Relaxed structures from a DFT study of these cases:
- methoxo(methyl)bis(methylcyclopentadienyl)hafnium adsorbed on a full inhibitor layer of butanethiol (bound by BuSH → C4H9S* + ½ H2; 6.1 per nm²) on bare Cu(111)
- the reaction [C4H9S]* + Hf(MeCp)2Me(OMe) → Me* + [C4H9S]Hf(MeCp)2(OMe)* (Hf(MeCp)2Me(OMe) = methoxo(methyl)bis(methylcyclopentadienyl)hafnium) at a full inhibitor layer of butanethiol (bound by BuSH → C4H9S* + ½ H2; 6.1 per nm²) on bare Cu(111)
- the reaction Hf(MeCp)2Me(OMe) → Hf(MeCp)2(OMe)* + Me* (Hf(MeCp)2Me(OMe) = methoxo(methyl)bis(methylcyclopentadienyl)hafnium) at a full inhibitor layer of butanethiol (bound by BuSH → C4H9S* + ½ H2; 6.1 per nm²) on bare Cu(111)
- methoxo(methyl)bis(methylcyclopentadienyl)hafnium adsorbed on a full inhibitor layer of butanethiol (bound by BuSH → C4H9S* + ½ H2; 6.1 per nm²), less one molecule per cell, on bare Cu(111)
- the reaction Hf(MeCp)2Me(OMe) → Hf(MeCp)2(OMe)* + Me* (Hf(MeCp)2Me(OMe) = methoxo(methyl)bis(methylcyclopentadienyl)hafnium) at a full inhibitor layer of butanethiol (bound by BuSH → C4H9S* + ½ H2; 6.1 per nm²), less one molecule per cell, on bare Cu(111)
- the reaction [C4H9S]* + Hf(MeCp)2Me(OMe) → Me* + [C4H9S]Hf(MeCp)2(OMe) (Hf(MeCp)2Me(OMe) = methoxo(methyl)bis(methylcyclopentadienyl)hafnium) at a full inhibitor layer of butanethiol (bound by BuSH → C4H9S* + ½ H2; 6.1 per nm²), less one molecule per cell, on bare Cu(111)

They can include metastable forms and reference structures, such as a clean host or a free molecule. Learned potentials proposed many of the starting structures, and made any amorphous part.

A slab (C32Cu108H72S8), relaxed in r2SCAN+rVV10 with the first 54 atoms held:
220
Lattice="13.0813 0 0 -6.5407 11.3288 0 0 0 27.5" pbc="T T F"
Cu 2.907 0 6
Cu 7.267 0 6
Cu 11.628 0 6
Cu 0.727 1.259 6
Cu 5.087 1.259 6
Cu 9.448 1.259 6
Cu -1.454 2.518 6
Cu 2.907 2.518 6
Cu 7.267 2.518 6
Cu 0.727 3.776 6
Cu 5.087 3.776 6
Cu 9.448 3.776 6
Cu -1.454 5.035 6
Cu 2.907 5.035 6
Cu 7.267 5.035 6
Cu -3.634 6.294 6
Cu 0.727 6.294 6
Cu 5.087 6.294 6
Cu -1.454 7.553 6
Cu 2.907 7.553 6
Cu 7.267 7.553 6
Cu -3.634 8.811 6
Cu 0.727 8.811 6
Cu 5.087 8.811 6
Cu -5.814 10.07 6
Cu -1.453 10.07 6
Cu 2.907 10.07 6
Cu 1.454 0 8.055
Cu 5.814 0 8.055
Cu 10.174 0 8.055
Cu -0.727 1.259 8.055
Cu 3.634 1.259 8.055
Cu 7.994 1.259 8.055
Cu 1.454 2.518 8.055
Cu 5.814 2.518 8.055
Cu 10.174 2.518 8.055
Cu -0.727 3.776 8.055
Cu 3.634 3.776 8.055
Cu 7.994 3.776 8.055
Cu -2.907 5.035 8.055
Cu 1.454 5.035 8.055
Cu 5.814 5.035 8.055
Cu -0.727 6.294 8.055
Cu 3.634 6.294 8.055
Cu 7.994 6.294 8.055
Cu -2.907 7.553 8.055
Cu 1.454 7.553 8.055
Cu 5.814 7.553 8.055
Cu -5.087 8.811 8.055
Cu -0.727 8.811 8.055
Cu 3.634 8.811 8.055
Cu -2.907 10.07 8.055
Cu 1.454 10.07 8.055
Cu 5.814 10.07 8.055
Cu 2.169 1.218 10.109
Cu -0.019 2.517 10.084
Cu 4.369 2.498 10.087
Cu 8.728 2.528 10.109
Cu 6.543 3.743 10.085
Cu 2.163 3.768 10.05
Cu 10.898 3.776 10.101
Cu -0.046 5.02 10.122
Cu 4.353 5.029 10.082
Cu 8.713 5.023 10.06
Cu -2.184 6.273 10.078
Cu 2.188 6.299 10.105
Cu 6.515 6.301 10.103
Cu -0.024 7.514 10.092
Cu 4.358 7.531 10.126
Cu 8.717 7.545 10.088
Cu 2.162 8.791 10.117
Cu 6.537 8.818 10.133
Cu -4.345 10.06 10.127
Cu 0.006 10.063 10.105
Cu 4.359 10.065 10.104
Cu -2.169 11.298 10.136
Cu 2.178 11.328 10.089
Cu 6.541 11.307 10.112
Cu 6.524 1.24 10.16
Cu 10.896 1.266 10.151
Cu -2.179 8.765 10.188
Cu 2.872 2.546 12.027
Cu 0.747 1.298 12.133
Cu 9.442 1.285 12.148
Cu 0.766 3.786 12.094
Cu 5.13 3.778 12.089
Cu 2.892 4.989 12.11
Cu 7.28 5.024 12.057
Cu 0.799 6.221 12.091
Cu 9.409 6.291 12.07
Cu 7.261 7.466 12.136
Cu 0.68 8.728 12.122
Cu 2.857 10.08 12.089
Cu 2.931 0.004 12.2
Cu 5.075 1.281 12.231
Cu 7.291 2.577 12.177
Cu -1.454 2.687 12.154
Cu 9.457 3.821 12.166
Cu 5.098 6.247 12.207
Cu -1.427 7.213 12.222
Cu 2.895 7.489 12.213
Cu -3.626 8.789 12.19
Cu 5.138 8.764 12.151
Cu -5.794 10.128 12.182
Cu -1.447 10.084 12.177
Cu 5.053 11.249 12.153
Cu 0.727 11.265 12.174
S -2.261 5.201 13.471
S 12.319 1.258 13.816
S -0.832 8.683 13.892
S 3.737 8.791 13.905
S 7.915 8.813 13.938
S 7.897 1.232 13.961
Cu 4.056 3.029 14.118
S 4.882 5.027 14.194
S 3.766 0.913 14.283
H 7.106 4.304 14.846
H 1.309 8.157 14.89
H 9.789 0.193 15.046
H 9.091 5.835 15.045
H 1.219 0.821 15.129
H 9.865 1.956 15.15
C -2.901 5.775 15.101
H -2.509 6.791 15.199
C 0.43 8.695 15.248
C 9.208 1.092 15.265
C 6.349 4.948 15.307
H 5.403 7.733 15.269
C 0.186 1.056 15.392
H 6.74 5.969 15.354
H -3.224 8.774 15.373
H 0.71 9.744 15.388
H 5.845 0.664 15.478
C 4.367 8.017 15.463
C -4.221 9.205 15.482
H -4.122 10.292 15.5
H 0.438 3.164 15.596
H 3.778 7.109 15.613
H -1.696 10.536 15.567
C 4.834 0.295 15.66
H 12.815 0.196 15.892
C 0.088 2.327 16.213
H 10.129 3.945 16.23
H -1.373 4.706 16.162
C -2.443 4.916 16.265
H -0.35 7.014 16.315
H -0.964 2.521 16.439
C -0.129 8.07 16.51
H 4.941 9.798 16.513
C 8.586 1.039 16.646
H 5.652 3.378 16.581
H 7.978 7.609 16.615
H 7.974 0.133 16.739
C 5.924 4.438 16.672
C -4.932 8.688 16.716
C 4.261 8.949 16.65
H 3.251 9.369 16.706
H 7.9 1.887 16.777
H -1.082 8.547 16.77
H 7.159 9.153 16.789
C 4.288 0.741 17.001
H 4.226 1.836 17.026
H 5.014 4.963 16.986
H 3.259 0.382 17.113
H 1.956 2.176 17.263
H 7.914 4.102 17.427
H 1.782 7.698 17.414
C 0.896 2.279 17.509
H 10.33 0.219 17.598
H 10.247 1.965 17.645
C -2.696 5.601 17.606
H 9.354 5.959 17.643
C 9.643 1.057 17.746
C 6.994 4.61 17.74
H -2.067 6.492 17.666
C 0.837 8.18 17.685
H 7.241 5.675 17.818
H 5.602 7.809 17.893
H -3.138 8.52 17.888
H 1.071 9.238 17.859
H 0.625 0.177 18.016
H 0.793 3.246 18.015
C 4.588 8.219 17.952
C -4.134 8.963 17.988
H 6.131 0.692 18.106
H 3.921 7.355 18.053
H -3.978 10.041 18.084
H -1.277 10.499 18.11
C 5.13 0.256 18.178
C 0.472 1.165 18.459
H -0.589 1.249 18.713
H 9.955 3.866 18.838
H -1.414 4.279 18.757
C -2.423 4.702 18.803
H 0.092 6.49 18.824
H 6.3 3.028 19.049
C 0.292 7.556 18.962
C 9.04 0.995 19.141
C 6.543 4.093 19.098
H 5.107 9.987 19.102
H 8.116 7.359 19.195
C -4.808 8.439 19.248
C 4.453 9.114 19.176
H 8.431 0.094 19.267
H 8.391 1.855 19.326
H -0.647 8.031 19.263
H 3.428 9.481 19.275
H 1.043 1.196 19.39
H 5.647 4.62 19.436
H 7.298 8.909 19.396
C 4.504 0.616 19.519
H 4.317 1.691 19.588
H 3.545 0.108 19.653
H -2.511 5.25 19.743
H 0.998 7.659 19.79
H 9.811 0.985 19.915
H 7.316 4.226 19.858
H -4.203 8.643 20.135
H 4.708 8.581 20.094
H 5.15 0.335 20.354

A slab (C46Cu108H92HfOS8), relaxed in r2SCAN+rVV10 with the first 54 atoms held:
256
Lattice="13.0813 0 0 -6.5407 11.3288 0 0 0 32.5" pbc="T T F"
Cu 2.907 0 6
Cu 7.267 0 6
Cu 11.628 0 6
Cu 0.727 1.259 6
Cu 5.087 1.259 6
Cu 9.448 1.259 6
Cu -1.454 2.518 6
Cu 2.907 2.518 6
Cu 7.267 2.518 6
Cu 0.727 3.776 6
Cu 5.087 3.776 6
Cu 9.448 3.776 6
Cu -1.454 5.035 6
Cu 2.907 5.035 6
Cu 7.267 5.035 6
Cu -3.634 6.294 6
Cu 0.727 6.294 6
Cu 5.087 6.294 6
Cu -1.454 7.553 6
Cu 2.907 7.553 6
Cu 7.267 7.553 6
Cu -3.634 8.811 6
Cu 0.727 8.811 6
Cu 5.087 8.811 6
Cu -5.814 10.07 6
Cu -1.453 10.07 6
Cu 2.907 10.07 6
Cu 1.454 0 8.056
Cu 5.814 0 8.056
Cu 10.174 0 8.056
Cu -0.727 1.259 8.056
Cu 3.634 1.259 8.056
Cu 7.994 1.259 8.056
Cu 1.454 2.518 8.056
Cu 5.814 2.518 8.056
Cu 10.174 2.518 8.056
Cu -0.727 3.776 8.056
Cu 3.634 3.776 8.056
Cu 7.994 3.776 8.056
Cu -2.907 5.035 8.056
Cu 1.454 5.035 8.056
Cu 5.814 5.035 8.056
Cu -0.727 6.294 8.056
Cu 3.634 6.294 8.056
Cu 7.994 6.294 8.056
Cu -2.907 7.553 8.056
Cu 1.454 7.553 8.056
Cu 5.814 7.553 8.056
Cu -5.087 8.811 8.056
Cu -0.727 8.811 8.056
Cu 3.634 8.811 8.056
Cu -2.907 10.07 8.056
Cu 1.454 10.07 8.056
Cu 5.814 10.07 8.056
Cu 2.156 1.232 10.114
Cu 6.56 1.236 10.096
Cu 10.893 1.273 10.149
Cu -0.02 2.517 10.106
Cu 4.366 2.517 10.082
Cu 8.733 2.531 10.101
Cu 2.177 3.743 10.083
Cu 6.532 3.747 10.09
Cu 10.891 3.782 10.084
Cu -0.039 5.014 10.111
Cu 4.353 5.023 10.112
Cu 8.698 5.03 10.071
Cu -2.189 6.272 10.078
Cu 2.185 6.281 10.1
Cu 6.518 6.303 10.097
Cu -0.021 7.514 10.093
Cu 4.361 7.527 10.117
Cu 8.717 7.554 10.087
Cu 2.167 8.791 10.128
Cu 6.525 8.821 10.134
Cu -4.352 10.071 10.127
Cu 0.009 10.056 10.106
Cu 4.365 10.08 10.103
Cu -2.185 11.287 10.114
Cu 2.192 11.316 10.105
Cu 6.541 11.317 10.12
Cu -2.174 8.761 10.179
Cu 5.141 1.25 12.057
Cu 2.971 2.498 12.096
Cu 7.293 2.568 12.14
Cu -1.488 2.712 12.147
Cu 0.768 3.777 12.102
Cu 2.892 4.972 12.129
Cu 7.255 5.033 12.074
Cu 0.778 6.218 12.077
Cu 9.389 6.307 12.086
Cu 7.249 7.5 12.128
Cu 0.694 8.721 12.136
Cu 2.893 10.085 12.124
Cu 2.936 0.026 12.209
Cu 0.704 1.299 12.163
Cu 9.437 1.301 12.16
Cu 5.122 3.733 12.179
Cu 9.43 3.834 12.154
Cu 5.096 6.268 12.206
Cu -1.438 7.241 12.211
Cu 2.894 7.446 12.174
Cu -3.612 8.81 12.168
Cu 5.087 8.795 12.155
Cu -5.814 10.13 12.172
Cu -1.455 10.11 12.177
Cu 0.741 11.251 12.165
Cu 5.047 11.303 12.171
S -2.175 5.187 13.361
S 7.88 1.2 13.949
S 12.291 1.241 13.889
S -0.822 8.744 13.877
S 3.589 8.713 13.912
S -5.1 8.837 13.917
S 2.897 1.412 14.142
S 5.099 4.96 14.083
Cu 2.129 3.55 14.186
H 0.434 5.458 14.692
H 5.106 2.145 14.849
H 7.31 4.19 14.752
H 2.124 5.96 14.919
H 4.876 0.396 15.039
C 1.421 5.129 15.033
H 7.12 5.946 14.968
H 5.335 7.499 15.044
C 6.634 4.974 15.111
C -2.555 5.64 15.104
H 2.984 11.181 15.076
C 4.413 1.375 15.197
H 9.947 1.57 15.152
H 9.461 5.876 15.183
H 0.943 9.711 15.192
C 9.13 0.856 15.267
H -1.988 6.562 15.262
H 0.944 7.94 15.297
C 4.696 8.33 15.347
H -3.158 8.568 15.316
C 0.313 8.83 15.337
H -6 11.17 15.304
C -4.073 9.151 15.43
H -3.804 10.212 15.408
C 12.785 0.507 15.52
H 5.325 9.209 15.488
H -1.154 4.182 15.815
H 5.387 11.246 15.853
H 0.807 2.249 16.049
H 10.248 3.731 16.054
C -2.134 4.575 16.099
H 1.348 4.866 16.101
C 0.078 1.583 16.521
H 3.41 7.019 16.454
C 8.474 0.963 16.626
C 3.986 1.584 16.64
C 6.249 4.747 16.562
H 7.859 7.753 16.574
C 3.886 7.998 16.586
C -0.486 8.903 16.622
H -1.131 9.789 16.6
H 7.59 0.319 16.662
H -0.803 2.192 16.74
H 5.774 3.766 16.652
H -1.16 8.042 16.68
H 3.071 8.722 16.7
C -4.833 8.771 16.686
H 8.109 1.987 16.771
H 3.595 2.605 16.752
H 7.371 9.416 16.805
H 3.147 0.916 16.852
H 5.484 5.477 16.851
H 8.204 4.118 17.206
H 7.902 5.828 17.396
H 5.939 1.968 17.485
C 7.438 4.842 17.508
C -2.071 5.131 17.522
H 1.39 0.245 17.581
H 5.442 0.301 17.557
H 10.345 1.196 17.639
H -1.271 5.881 17.57
H 3.207 10.883 17.636
C 9.435 0.6 17.748
C 5.076 1.325 17.672
H -3.003 5.661 17.75
H 5.628 7.377 17.702
C 0.671 1.034 17.824
H -3.106 8.17 17.809
H 1.158 9.707 17.761
H 0.946 7.979 17.928
C 4.74 8.001 17.85
C -3.957 8.847 17.932
C 0.397 8.926 17.866
H 5.12 9.014 18.024
H -3.527 9.853 18.02
H 1.256 1.833 18.292
H -0.848 3.586 18.43
H 5.582 11.038 18.394
H 10.498 3.26 18.487
C -1.829 4.048 18.563
C 12.743 0.494 18.829
H 3.61 6.5 18.929
C 7.061 4.618 18.966
C 8.836 0.818 19.131
C 4.566 1.537 19.09
H 6.625 3.627 19.113
C 3.971 7.524 19.074
C -0.401 9.155 19.143
H -0.9 10.127 19.125
H 12.076 1.284 19.184
H 4.198 2.559 19.218
H 7.98 7.47 19.159
C -4.714 8.492 19.205
H 7.931 0.22 19.267
H 3.736 0.861 19.317
H 8.559 1.867 19.273
H 6.322 5.355 19.295
H 3.097 8.155 19.262
H -1.173 8.392 19.261
H 7.513 9.158 19.352
H 0.69 6.041 19.505
H -1.865 4.437 19.581
H 7.932 4.7 19.623
H 0.167 0.069 19.7
H 5.346 1.369 19.837
H 9.539 0.545 19.922
H 4.594 7.539 19.973
H 0.235 9.114 20.03
H -4.072 8.569 20.086
H 1.496 2.018 20.458
C 0.502 6.226 20.552
H -1.731 6.279 20.676
H 3.251 3.997 20.937
C -0.775 6.4 21.164
C 1.682 2.485 21.415
H 9.975 2.785 21.423
H 2.546 6.461 21.413
C 1.477 6.489 21.552
C 2.637 3.505 21.676
H 9.86 4.531 21.71
H 12.484 0.958 21.989
C 10.261 3.589 22.11
Hf 0.334 4.404 22.146
O -1.437 3.642 22.249
C -0.598 6.713 22.524
C 1.082 2.112 22.65
C 0.068 1.035 22.85
C 0.803 6.735 22.778
H 0.553 0.064 22.988
H 9.785 3.398 23.078
C 2.602 3.798 23.05
H -2.611 6.494 23.235
C -1.676 6.975 23.523
H 3.184 4.556 23.552
H -1.867 8.049 23.607
H -0.548 1.233 23.728
C 1.626 2.959 23.656
H 1.264 6.976 23.724
H -1.398 6.611 24.514
H 1.39 2.918 24.71

A slab (C46Cu108H92HfOS8), relaxed in r2SCAN+rVV10 with the first 54 atoms held:
256
Lattice="13.0813 0 0 -6.5407 11.3288 0 0 0 32.5" pbc="T T F"
Cu 2.907 0 6
Cu 7.267 0 6
Cu 11.628 0 6
Cu 0.727 1.259 6
Cu 5.087 1.259 6
Cu 9.448 1.259 6
Cu -1.454 2.518 6
Cu 2.907 2.518 6
Cu 7.267 2.518 6
Cu 0.727 3.776 6
Cu 5.087 3.776 6
Cu 9.448 3.776 6
Cu -1.454 5.035 6
Cu 2.907 5.035 6
Cu 7.267 5.035 6
Cu -3.634 6.294 6
Cu 0.727 6.294 6
Cu 5.087 6.294 6
Cu -1.454 7.553 6
Cu 2.907 7.553 6
Cu 7.267 7.553 6
Cu -3.634 8.811 6
Cu 0.727 8.811 6
Cu 5.087 8.811 6
Cu -5.814 10.07 6
Cu -1.453 10.07 6
Cu 2.907 10.07 6
Cu 1.454 0 8.056
Cu 5.814 0 8.056
Cu 10.174 0 8.056
Cu -0.727 1.259 8.056
Cu 3.634 1.259 8.056
Cu 7.994 1.259 8.056
Cu 1.454 2.518 8.056
Cu 5.814 2.518 8.056
Cu 10.174 2.518 8.056
Cu -0.727 3.776 8.056
Cu 3.634 3.776 8.056
Cu 7.994 3.776 8.056
Cu -2.907 5.035 8.056
Cu 1.454 5.035 8.056
Cu 5.814 5.035 8.056
Cu -0.727 6.294 8.056
Cu 3.634 6.294 8.056
Cu 7.994 6.294 8.056
Cu -2.907 7.553 8.056
Cu 1.454 7.553 8.056
Cu 5.814 7.553 8.056
Cu -5.087 8.811 8.056
Cu -0.727 8.811 8.056
Cu 3.634 8.811 8.056
Cu -2.907 10.07 8.056
Cu 1.454 10.07 8.056
Cu 5.814 10.07 8.056
Cu 2.155 1.232 10.113
Cu 6.555 1.228 10.094
Cu -0.026 2.525 10.111
Cu 4.368 2.512 10.084
Cu 8.723 2.516 10.087
Cu 2.183 3.743 10.081
Cu 6.536 3.746 10.087
Cu 10.881 3.787 10.061
Cu -0.039 5.012 10.118
Cu 4.36 5.022 10.118
Cu 8.682 5.038 10.07
Cu -2.185 6.275 10.086
Cu 2.189 6.278 10.1
Cu 6.523 6.305 10.098
Cu -4.357 7.546 10.096
Cu -0.018 7.513 10.098
Cu 4.362 7.53 10.114
Cu 2.166 8.792 10.131
Cu 6.528 8.815 10.136
Cu -4.35 10.067 10.124
Cu 0.009 10.053 10.111
Cu 4.365 10.082 10.099
Cu -2.188 11.281 10.117
Cu 2.195 11.316 10.108
Cu 6.541 11.317 10.108
Cu 10.898 1.291 10.162
Cu -2.173 8.761 10.18
Cu 5.138 1.233 12.061
Cu 0.695 1.309 12.146
Cu 2.978 2.481 12.098
Cu 7.278 2.538 12.13
Cu 0.811 3.783 12.102
Cu 9.373 3.806 12.09
Cu 2.919 4.976 12.136
Cu 7.231 5.025 12.101
Cu 0.784 6.222 12.074
Cu 9.411 6.271 12.107
Cu 7.272 7.492 12.137
Cu 2.896 10.09 12.126
Cu 5.054 11.301 12.149
Cu 2.932 0.02 12.213
Cu 9.452 1.297 12.166
Cu -1.477 2.863 12.183
Cu 5.12 3.71 12.179
Cu 5.103 6.288 12.195
Cu -1.438 7.259 12.216
Cu 2.902 7.452 12.168
Cu 0.696 8.723 12.152
Cu -3.611 8.793 12.172
Cu 5.098 8.799 12.156
Cu -5.806 10.136 12.159
Cu -1.458 10.102 12.188
Cu 0.742 11.249 12.174
S -2.171 4.988 13.32
S 12.244 1.291 13.83
S -0.834 8.736 13.898
S 3.589 8.731 13.904
S 7.943 8.82 13.914
S 7.938 1.205 13.959
S 5.317 4.972 14.054
S 2.842 1.396 14.168
Cu 2.231 3.576 14.181
H 0.881 5.771 14.583
H 5.052 2.106 14.902
H 7.452 4.148 14.862
H 2.625 5.968 14.852
C 1.784 5.278 14.955
H 7.349 5.924 14.951
H 4.799 0.363 15.105
C -2.673 4.915 15.093
C 6.811 4.99 15.142
C 4.343 1.349 15.246
H 9.971 1.633 15.209
H 5.124 7.404 15.188
H 0.876 9.773 15.226
H -6.04 11.238 15.24
H 3.011 11.242 15.196
C 9.151 0.922 15.333
H 9.927 3.944 15.25
H 9.66 5.695 15.255
H 0.962 8.005 15.328
H -3.25 8.269 15.316
C 12.715 0.541 15.444
C 4.654 8.372 15.376
C 0.286 8.863 15.366
C -4.059 8.996 15.411
H 5.435 9.133 15.384
H -3.62 9.997 15.358
H -0.714 4.339 15.729
H 5.332 11.236 15.736
H -0.998 6.061 15.752
C -1.462 5.097 15.983
H 1.63 5.054 16.022
H 0.747 2.22 16.183
C -0.069 1.567 16.516
C 6.353 4.889 16.588
H 7.726 7.812 16.647
H 3.147 9.232 16.647
H -1.21 9.746 16.631
H 7.591 0.402 16.699
C 8.44 1.093 16.658
C 3.907 1.582 16.685
H 8.005 2.098 16.702
H -0.945 2.209 16.672
H 5.789 3.958 16.717
H 3.198 7.481 16.678
H -1.143 8 16.72
C 3.831 8.375 16.652
C -4.868 8.794 16.677
C -0.517 8.897 16.653
H 7.402 9.528 16.716
H 3.524 2.608 16.776
H 5.642 5.697 16.797
H 3.062 0.921 16.912
H 8.21 4.139 17.397
H 5.858 2 17.507
C -1.777 5.028 17.473
H 8.052 5.877 17.474
H 1.162 0.219 17.646
H 5.384 0.324 17.613
C 7.493 4.943 17.6
C 5.006 1.347 17.714
H -2.213 4.049 17.714
H -2.546 5.769 17.726
C 0.308 0.882 17.824
H 1.024 9.861 17.806
H 3.251 11.208 17.821
C 9.333 0.875 17.875
H 10.163 1.593 17.858
H 5.447 7.636 17.877
H -3.226 8.148 17.909
H 1.051 8.121 17.902
C 4.705 8.442 17.902
C -4.014 8.909 17.936
C 0.376 8.982 17.888
H 5.28 9.375 17.884
H -3.495 9.876 17.935
H 0.253 4.549 18.045
H 12.564 0.232 18.141
H -0.123 6.263 18.123
C -0.526 5.265 18.308
H 1.486 2.503 18.642
C 0.649 1.862 18.933
C 6.985 4.835 19.032
C 4.512 1.576 19.135
H 7.71 0.315 19.2
C 8.546 1.018 19.173
H -0.2 2.512 19.161
H 6.46 3.889 19.19
H 3.331 7.427 19.24
H 7.738 7.797 19.243
C 3.9 8.36 19.192
C -4.83 8.762 19.214
C -0.415 9.045 19.188
H -1.067 9.923 19.214
H 8.128 2.025 19.261
H 4.163 2.606 19.26
H 6.278 5.64 19.256
H -1.051 8.163 19.304
H 3.183 9.184 19.263
H 7.487 9.542 19.282
H 3.672 0.914 19.37
H -0.722 5.17 19.379
H 7.798 4.893 19.759
H 0.919 1.348 19.857
H 5.296 1.398 19.876
H 9.167 0.835 20.05
H 4.548 8.402 20.071
H -4.198 8.831 20.103
H 0.247 9.095 20.056
H 11.558 0.404 20.258
H 10.96 2.898 20.39
H 10.205 4.485 20.488
C 10.386 3.562 21.044
H 2.685 2.611 21.147
H 9.424 3.084 21.232
H 5.876 10.489 21.187
H -4.582 11.261 21.213
C 11.793 0.06 21.273
H -0.506 5.421 21.761
H 4.312 11.107 21.762
O 12.448 1.054 21.987
C 2.451 2.504 22.196
C -1.985 3.842 22.329
H -3.284 10.817 22.318
C -4.292 11.24 22.265
C -0.897 4.749 22.511
H -4.967 10.558 22.783
C 2.214 1.275 22.869
Hf 0.1 2.552 22.943
H 2.523 4.606 22.937
C 2.392 3.555 23.149
C 10.851 3.223 23.567
H 10.12 2.445 23.739
C -0.538 4.728 23.888
C 1.944 1.586 24.234
H 0.23 5.33 24.347
C 2.09 2.991 24.402
C -1.325 3.743 24.537
H 1.752 0.868 25.017
H 1.943 3.533 25.324
H -1.311 3.502 25.589
